Relaxed structures: Fm-3m Rb2O(110) on F-43m AlP(110)

2 cells of Rb2O(110) on 3 of AlP(110), with [001] along [1-1-2]; the film is strained by −0.2% and −0.2% in the plane and +0.3% along its normal. The learned potential PET-MAD placed the film on the substrate, for up to three pairs of terminations. DFT then relaxed up to 6 Å on each side of the interface, with the rest of the substrate held and the rest of the film rigid, and the same atoms of each slab alone.

The interface (30 Al, 16 O, 30 P and 32 Rb atoms), relaxed in r2SCAN+rVV10:
108
Lattice="3.8633 5.4636 0 -7.7267 5.4636 0 0 0 51.2" pbc="T T F"
P -0.005 1.223 6.882
P -3.868 6.686 6.882
P -0.005 6.686 6.882
Al -1.936 2.326 7.49
Al -5.799 7.79 7.49
Al -1.936 7.79 7.49
Al -0.001 0.003 8.905
Al -3.864 5.466 8.905
Al -0.001 5.466 8.905
P -5.797 4.099 8.999
P -1.934 4.099 8.999
P 1.93 4.099 8.999
P 0 1.342 10.898
Al -1.93 2.717 10.937
P -3.863 6.806 10.898
P 0 6.806 10.898
Al -5.794 8.181 10.937
Al -1.93 8.181 10.937
Al 0 0 12.845
P -5.795 4.098 12.845
P -1.932 4.098 12.845
P 1.932 4.098 12.845
Al -3.863 5.464 12.845
Al 0 5.464 12.845
P 0 1.366 14.776
Al -1.932 2.732 14.776
Al 1.932 2.732 14.776
P -3.863 6.83 14.776
P 0 6.83 14.776
Al -1.932 8.195 14.776
Al 0 0 16.708
P -5.795 4.098 16.708
P -1.932 4.098 16.708
P 1.932 4.098 16.708
Al -3.863 5.464 16.708
Al 0 5.464 16.708
P 0 1.366 18.64
Al -1.932 2.732 18.64
Al 1.932 2.732 18.64
P -3.863 6.83 18.64
P 0 6.83 18.64
Al -1.932 8.195 18.64
Al -3.85 5.435 20.525
Al -3.868 10.909 20.529
P -1.928 4.065 20.602
P 1.919 4.094 20.559
Al -0.016 5.483 20.631
P -1.93 9.533 20.601
P -0.022 1.402 22.443
Al 1.916 2.746 22.508
P -3.864 6.838 22.453
Al -1.985 2.732 22.602
P 0.005 6.752 22.648
Al -1.882 8.141 22.556
Al -3.823 4.95 23.788
Al -3.907 10.466 23.787
P 1.933 3.972 24.478
P -1.952 9.51 24.532
P -1.947 3.97 24.608
Al -0.018 5.426 24.739
O 0.003 6.034 26.324
Rb 0.286 1.861 26.449
Rb -3.461 7.022 26.362
Rb -4.127 3.026 27.287
Rb 2.191 4.692 27.657
O -5.391 7.468 27.955
Rb -5.989 5.675 29.839
Rb -0.188 5.733 29.772
Rb -1.933 2.87 29.999
O -0.918 8.313 29.975
Rb -3.924 8.352 30.028
O 2.621 5.728 30.098
Rb -0.11 1.518 32.312
Rb -3.974 4.249 32.312
O -1.076 4.249 32.312
Rb 1.821 4.249 32.312
O -4.939 6.981 32.312
Rb -2.042 6.981 32.312
Rb -2.042 2.884 34.691
Rb -5.905 5.615 34.691
Rb -0.11 5.615 34.691
O 2.787 5.615 34.691
Rb -3.974 8.347 34.691
O -1.076 8.347 34.691
Rb -0.11 1.518 37.07
Rb -3.974 4.249 37.07
O -1.076 4.249 37.07
Rb 1.821 4.249 37.07
O -4.939 6.981 37.07
Rb -2.042 6.981 37.07
Rb -2.042 2.884 39.449
Rb -5.905 5.615 39.449
Rb -0.11 5.615 39.449
O 2.787 5.615 39.449
Rb -3.974 8.347 39.449
O -1.076 8.347 39.449
Rb -0.104 1.528 41.83
Rb 1.813 4.233 41.829
Rb -3.968 4.259 41.83
Rb -2.05 6.965 41.829
O -1.08 4.244 42.018
O -4.943 6.976 42.018
O 2.782 5.612 43.968
O -1.082 8.344 43.968
Rb -2.078 2.828 44.332
Rb -5.941 5.56 44.332
Rb -0.063 5.67 44.335
Rb -3.926 8.402 44.335

The strained slab of Fm-3m Rb2O(110) alone (16 O and 32 Rb atoms), relaxed in r2SCAN+rVV10:
48
Lattice="3.8633 5.4636 0 -7.7267 5.4636 0 0 0 30.24" pbc="T T F"
Rb -0.104 1.538 6.715
Rb 1.746 4.158 6.716
Rb -3.967 4.269 6.715
Rb -2.117 6.889 6.716
O -1.112 4.213 7.042
O -4.976 6.945 7.042
O 2.752 5.578 9.017
O -1.112 8.31 9.017
Rb -2.088 2.832 9.184
Rb -5.951 5.563 9.184
Rb -0.136 5.593 9.185
Rb -3.999 8.325 9.185
Rb -0.147 1.48 11.551
Rb -4.011 4.212 11.551
O -1.113 4.212 11.551
Rb 1.784 4.212 11.551
O -4.977 6.944 11.551
Rb -2.079 6.944 11.551
Rb -2.079 2.846 13.93
Rb -5.942 5.578 13.93
Rb -0.148 5.578 13.93
O 2.75 5.578 13.93
Rb -4.011 8.309 13.93
O -1.113 8.309 13.93
Rb -0.147 1.48 16.308
Rb -4.011 4.212 16.308
O -1.113 4.212 16.308
Rb 1.784 4.212 16.308
O -4.977 6.944 16.308
Rb -2.079 6.944 16.308
Rb -2.079 2.846 18.687
Rb -5.942 5.578 18.687
Rb -0.148 5.578 18.687
O 2.75 5.578 18.687
Rb -4.011 8.309 18.687
O -1.113 8.309 18.687
Rb -0.142 1.49 21.069
Rb -4.005 4.222 21.069
Rb 1.776 4.196 21.068
Rb -2.088 6.928 21.068
O -1.117 4.206 21.256
O -4.981 6.938 21.256
O 2.744 5.574 23.206
O -1.119 8.306 23.206
Rb -2.115 2.79 23.57
Rb -5.979 5.522 23.57
Rb -0.1 5.632 23.574
Rb -3.963 8.364 23.574
